Relaxed surfaces of HfPd2Zn2 (I4/mmm)

Miller indices refer to the conventional cell with roughly a = 3.2 Å, c = 13.9 Å. A slab's termination, or an adsorbate's site, needn't be the most stable one. Unless it was free, the lattice is the bulk crystal's, which may come from another functional.

A (001) slab (2 Hf, 4 Pd and 4 Zn atoms), relaxed in RPBE:
10
Lattice="3.3953 0 0 0 3.3953 0 0 0 28.138" pbc="T T F"
Zn 0 0 7.595
Pd 1.698 1.698 8.891
Hf 0 0 10.444
Pd 1.698 1.698 11.961
Zn 0 0 13.388
Zn 1.698 1.698 14.75
Pd 0 0 16.177
Hf 1.698 1.698 17.694
Pd 0 0 19.247
Zn 1.698 1.698 20.543

A (001) slab with H added as an adsorbate (1 H, 8 Hf, 16 Pd and 16 Zn atoms), relaxed in RPBE with the first 28 atoms held:
41
Lattice="6.7907 0 0 0 6.7907 0 0 0 28.138" pbc="T T F"
Zn 0 0 6.345
Zn 3.395 0 6.345
Zn 0 3.395 6.345
Zn 3.395 3.395 6.345
Pd 1.698 1.698 7.641
Pd 5.093 1.698 7.641
Pd 1.698 5.093 7.641
Pd 5.093 5.093 7.641
Hf 0 0 9.194
Hf 3.395 0 9.194
Hf 0 3.395 9.194
Hf 3.395 3.395 9.194
Pd 1.698 1.698 10.711
Pd 5.093 1.698 10.711
Pd 1.698 5.093 10.711
Pd 5.093 5.093 10.711
Zn 0 0 12.138
Zn 3.395 0 12.138
Zn 0 3.395 12.138
Zn 3.395 3.395 12.138
Zn 1.698 1.698 13.5
Zn 5.093 1.698 13.5
Zn 1.698 5.093 13.5
Zn 5.093 5.093 13.5
Pd 0 0 14.927
Pd 3.395 0 14.927
Pd 0 3.395 14.927
Pd 3.395 3.395 14.927
Hf 1.698 1.698 16.517
Hf 5.093 1.698 16.465
Hf 1.698 5.093 16.465
Hf 5.093 5.093 16.453
Pd 3.401 3.401 17.983
Pd 6.785 3.401 17.983
Pd 3.401 6.785 17.983
Pd 6.785 6.785 17.983
Zn 5.093 1.698 19.308
Zn 1.698 5.093 19.308
Zn 5.093 5.093 19.317
Zn 1.698 1.698 19.605
H 1.698 1.698 21.185

A (001) slab with H added as an adsorbate (1 H, 8 Hf, 16 Pd and 16 Zn atoms), relaxed in RPBE with the first 28 atoms held:
41
Lattice="6.7907 0 0 0 6.7907 0 0 0 28.138" pbc="T T F"
Zn 0 0 6.345
Zn 3.395 0 6.345
Zn 0 3.395 6.345
Zn 3.395 3.395 6.345
Pd 1.698 1.698 7.641
Pd 5.093 1.698 7.641
Pd 1.698 5.093 7.641
Pd 5.093 5.093 7.641
Hf 0 0 9.194
Hf 3.395 0 9.194
Hf 0 3.395 9.194
Hf 3.395 3.395 9.194
Pd 1.698 1.698 10.711
Pd 5.093 1.698 10.711
Pd 1.698 5.093 10.711
Pd 5.093 5.093 10.711
Zn 0 0 12.138
Zn 3.395 0 12.138
Zn 0 3.395 12.138
Zn 3.395 3.395 12.138
Zn 1.698 1.698 13.5
Zn 5.093 1.698 13.5
Zn 1.698 5.093 13.5
Zn 5.093 5.093 13.5
Pd 0 0 14.927
Pd 3.395 0 14.927
Pd 0 3.395 14.927
Pd 3.395 3.395 14.927
Hf 1.698 1.736 16.446
Hf 1.698 5.055 16.446
Hf 5.093 1.688 16.491
Hf 5.093 5.103 16.491
Pd 0.176 0 17.91
Pd 3.22 0 17.91
Pd 3.508 3.395 18.069
Pd 6.678 3.395 18.069
Zn 1.698 1.794 19.305
Zn 1.698 4.996 19.305
Zn 5.093 1.375 19.405
Zn 5.093 5.416 19.405
H 5.093 0 20.588

A (001) slab with CO added as an adsorbate (1 C, 8 Hf, 1 O, 16 Pd and 16 Zn atoms), relaxed in RPBE with the first 28 atoms held:
42
Lattice="6.7907 0 0 0 6.7907 0 0 0 28.138" pbc="T T F"
Zn 0 0 6.345
Zn 3.395 0 6.345
Zn 0 3.395 6.345
Zn 3.395 3.395 6.345
Pd 1.698 1.698 7.641
Pd 5.093 1.698 7.641
Pd 1.698 5.093 7.641
Pd 5.093 5.093 7.641
Hf 0 0 9.194
Hf 3.395 0 9.194
Hf 0 3.395 9.194
Hf 3.395 3.395 9.194
Pd 1.698 1.698 10.711
Pd 5.093 1.698 10.711
Pd 1.698 5.093 10.711
Pd 5.093 5.093 10.711
Zn 0 0 12.138
Zn 3.395 0 12.138
Zn 0 3.395 12.138
Zn 3.395 3.395 12.138
Zn 1.698 1.698 13.5
Zn 5.093 1.698 13.5
Zn 1.698 5.093 13.5
Zn 5.093 5.093 13.5
Pd 0 0 14.927
Pd 3.395 0 14.927
Pd 0 3.395 14.927
Pd 3.395 3.395 14.927
Hf 1.698 1.697 16.446
Hf 5.093 1.697 16.453
Hf 1.698 5.093 16.453
Hf 5.093 5.093 16.47
Pd 3.4 3.398 17.98
Pd 6.788 3.398 17.98
Pd 3.399 6.787 17.981
Pd 6.788 6.786 17.98
Zn 1.698 1.698 19.287
Zn 5.094 1.698 19.298
Zn 1.698 5.092 19.298
Zn 5.092 5.094 19.344
C 5.096 5.09 21.376
O 5.096 5.09 22.531

A (001) slab with CO added as an adsorbate (1 C, 8 Hf, 1 O, 16 Pd and 16 Zn atoms), relaxed in RPBE with the first 28 atoms held:
42
Lattice="6.7907 0 0 0 6.7907 0 0 0 28.138" pbc="T T F"
Zn 0 0 6.345
Zn 3.395 0 6.345
Zn 0 3.395 6.345
Zn 3.395 3.395 6.345
Pd 1.698 1.698 7.641
Pd 5.093 1.698 7.641
Pd 1.698 5.093 7.641
Pd 5.093 5.093 7.641
Hf 0 0 9.194
Hf 3.395 0 9.194
Hf 0 3.395 9.194
Hf 3.395 3.395 9.194
Pd 1.698 1.698 10.711
Pd 5.093 1.698 10.711
Pd 1.698 5.093 10.711
Pd 5.093 5.093 10.711
Zn 0 0 12.138
Zn 3.395 0 12.138
Zn 0 3.395 12.138
Zn 3.395 3.395 12.138
Zn 1.698 1.698 13.5
Zn 5.093 1.698 13.5
Zn 1.698 5.093 13.5
Zn 5.093 5.093 13.5
Pd 0 0 14.927
Pd 3.395 0 14.927
Pd 0 3.395 14.927
Pd 3.395 3.395 14.927
Hf 1.698 1.722 16.442
Hf 1.698 5.069 16.442
Hf 5.093 1.693 16.488
Hf 5.093 5.097 16.488
Pd 0.104 0 17.912
Pd 3.292 0 17.91
Pd 3.44 3.395 18.039
Pd 6.749 3.395 18.039
Zn 1.7 1.712 19.309
Zn 1.7 5.079 19.309
Zn 5.092 1.542 19.412
Zn 5.092 5.249 19.412
C 5.121 0 21.087
O 5.168 0 22.257
